Relaxed structures: R-3m ScAlCO(01-12) on P63mc GaN(10-10)

1 cell of ScAlCO(01-12) on 2 of GaN(10-10), with [2-1-10] along [1-210]; the film is strained by +1.7% and −2.6% in the plane and +0.3% along its normal. The learned potential PET-MAD placed the film on the substrate, for up to three pairs of terminations. DFT then relaxed up to 6 Å on each side of the interface, with the rest of the substrate held and the rest of the film rigid, and the same atoms of each slab alone.

The interface (16 Al, 16 C, 28 Ga, 28 N, 16 O and 16 Sc atoms), relaxed in r2SCAN+rVV10:
120
Lattice="3.1824 0 0 0 10.3655 0 0 0 56" pbc="T T F"
N 0.001 3.224 7.433
N 0.001 8.407 7.433
Ga 3.181 5.015 7.697
Ga 3.181 10.198 7.697
Ga 1.593 2.605 8.238
Ga 1.593 7.788 8.238
N 1.591 0.658 8.312
N 1.591 5.841 8.312
N 1.592 3.223 10.158
Ga 1.59 5.163 10.212
N 1.592 8.406 10.158
Ga 1.59 10.346 10.212
N 3.181 0.646 11.076
Ga 0.001 2.606 11.066
N 3.181 5.829 11.076
Ga 0.001 7.788 11.066
Ga 0 0 12.914
N 0 3.23 12.914
Ga 0 5.183 12.914
N 0 8.413 12.914
N 1.591 0.639 13.833
Ga 1.591 2.591 13.833
N 1.591 5.822 13.833
Ga 1.591 7.774 13.833
Ga 1.591 0 15.67
N 1.591 3.23 15.67
Ga 1.591 5.183 15.67
N 1.591 8.413 15.67
N 0 0.639 16.589
Ga 0 2.591 16.589
N 0 5.822 16.589
Ga 0 7.774 16.589
Ga 0 0 18.426
N 0 3.23 18.426
Ga 0 5.183 18.426
N 0 8.413 18.426
N 1.591 0.639 19.345
Ga 1.591 2.591 19.345
N 1.591 5.822 19.345
Ga 1.591 7.774 19.345
Ga 1.591 0.017 21.178
N 1.591 3.235 21.189
Ga 1.591 5.191 21.19
N 1.591 8.427 21.183
N 3.182 0.65 22.078
Ga 3.182 2.6 22.094
N 0 5.822 22.085
Ga 3.182 7.755 22.058
Ga 3.182 0.021 23.926
N 3.182 8.444 23.935
N 3.182 3.273 23.96
Ga 3.182 5.227 24.003
Ga 1.591 7.645 24.649
N 1.59 0.685 24.746
Ga 1.59 2.598 24.76
N 1.59 5.833 24.813
Al 1.589 0.507 26.623
O 1.589 2.558 26.744
C 3.181 10.102 27.395
Sc 3.18 3.171 27.996
Sc 1.589 8.402 28.077
C 3.18 6.924 28.67
O 1.589 4.076 29.051
Al 3.18 0.057 29.374
Al 1.589 5.939 29.363
O 3.18 1.92 29.642
C 1.589 9.534 30.154
Sc 1.589 2.775 30.79
Sc 3.18 7.873 30.793
C 1.588 6.257 31.412
O 3.18 3.554 31.904
Al 1.588 9.9 32.125
Al 3.18 5.384 32.222
O 1.589 1.367 32.434
C 3.18 9.004 32.923
Sc 3.18 2.195 33.563
Sc 1.589 7.377 33.563
C 3.179 5.749 34.203
O 1.589 3.022 34.693
Al 3.18 9.359 34.908
Al 1.589 4.863 35.008
O 3.18 0.834 35.223
C 1.588 8.471 35.713
Sc 1.589 1.662 36.353
Sc 3.18 6.844 36.353
C 1.588 5.216 36.992
O 3.18 2.489 37.482
Al 1.588 8.826 37.698
Al 3.18 4.33 37.797
O 1.589 0.301 38.013
C 3.18 7.938 38.503
Sc 3.18 1.129 39.143
Sc 1.589 6.311 39.143
C 3.179 4.683 39.782
O 1.589 1.956 40.272
Al 3.18 8.293 40.487
Al 1.589 3.797 40.587
O 3.18 10.133 40.802
C 1.588 7.405 41.292
Sc 1.589 0.596 41.932
Sc 3.18 5.778 41.932
C 1.588 4.15 42.572
O 3.18 1.423 43.061
Al 1.588 7.76 43.277
Al 3.18 3.264 43.376
O 1.589 9.59 43.576
C 3.18 6.889 44.079
Sc 3.179 0.007 44.685
Sc 1.588 5.277 44.709
C 3.179 3.628 45.369
O 1.588 0.886 45.815
Al 1.588 2.74 46.117
Al 3.177 7.207 46.11
O 3.179 9.049 46.386
C 1.587 6.247 46.849
Sc 3.179 4.814 47.494
Sc 1.585 9.991 47.458
C 1.584 3.061 48.143
O 3.177 0.373 48.518
Al 3.176 2.156 48.609

The strained slab of R-3m ScAlCO(01-12) alone (16 Al, 16 C, 16 O and 16 Sc atoms), relaxed in r2SCAN+rVV10:
64
Lattice="3.1824 0 0 0 10.3655 0 0 0 35.84" pbc="T T F"
Al 1.586 0.699 7.076
O 1.586 2.485 7.167
C 3.178 10.137 7.521
Sc 3.178 3.241 8.211
Sc 1.587 8.389 8.178
C 3.178 6.948 8.819
O 1.587 4.151 9.304
Al 3.178 0.098 9.543
Al 1.587 5.984 9.565
O 3.178 1.955 9.849
C 1.587 9.57 10.295
Sc 1.587 2.823 10.975
Sc 3.178 7.923 10.952
C 1.587 6.325 11.594
O 3.178 3.611 12.092
Al 1.587 9.946 12.288
Al 3.178 5.44 12.398
O 1.588 1.415 12.605
C 3.178 9.052 13.095
Sc 3.179 2.243 13.735
Sc 1.587 7.425 13.735
C 3.178 5.797 14.374
O 1.588 3.07 14.864
Al 3.178 9.407 15.079
Al 1.588 4.911 15.179
O 3.179 0.882 15.394
C 1.587 8.519 15.884
Sc 1.587 1.71 16.524
Sc 3.179 6.892 16.524
C 1.587 5.264 17.164
O 3.179 2.537 17.653
Al 1.587 8.874 17.869
Al 3.179 4.378 17.968
O 1.588 0.349 18.184
C 3.178 7.986 18.674
Sc 3.179 1.177 19.314
Sc 1.587 6.359 19.314
C 3.178 4.731 19.953
O 1.588 2.004 20.443
Al 3.178 8.341 20.659
Al 1.588 3.845 20.758
O 3.179 10.181 20.974
C 1.587 7.453 21.463
Sc 1.587 0.644 22.103
Sc 3.179 5.826 22.103
C 1.587 4.199 22.743
O 3.179 1.471 23.233
Al 1.587 7.808 23.448
Al 3.179 3.312 23.547
O 1.588 9.638 23.747
C 3.179 6.937 24.25
Sc 3.178 0.056 24.856
Sc 1.587 5.325 24.88
C 3.178 3.676 25.54
O 1.587 0.934 25.986
Al 1.587 2.788 26.288
Al 3.176 7.255 26.281
O 3.177 9.097 26.557
C 1.586 6.295 27.02
Sc 1.584 10.039 27.63
Sc 3.178 4.862 27.665
C 1.583 3.11 28.314
O 3.176 0.422 28.689
Al 3.175 2.204 28.78
